Relaxed crystal structures

Pb2GeTeSe2 (P3m1), relaxed in r2SCAN+rVV10:
{"group": "P3m1", "cell": {"a": 4.282, "c": 10.761}, "sites": [["Pb", "1a", 0, 0, 0], ["Pb", "1b", "1/3", "2/3", 0.3394], ["Ge", "1c", "2/3", "1/3", 0.6921], ["Te", "1a", 0, 0, 0.5506], ["Se", "1b", "1/3", "2/3", 0.8492], ["Se", "1c", "2/3", "1/3", 0.1891]]}

K2Hg3Ge2Se8 (Aea2), relaxed in r2SCAN+rVV10:
{"group": "Aea2", "cell": {"a": 19.972, "b": 10.136, "c": 8.513}, "sites": [["K", "8b", 0.1202, 0.2098, 0], ["Hg", "4a", 0, 0, 0.3533], ["Hg", "8b", 0.2423, 0.4566, 0.1853], ["Ge", "8b", 0.1317, 0.2151, 0.5016], ["Se", "8b", 0.0319, 0.2371, 0.3488], ["Se", "8b", 0.1191, 0.0207, 0.6545], ["Se", "8b", 0.132, 0.4105, 0.6547], ["Se", "8b", 0.2278, 0.2087, 0.3499]]}
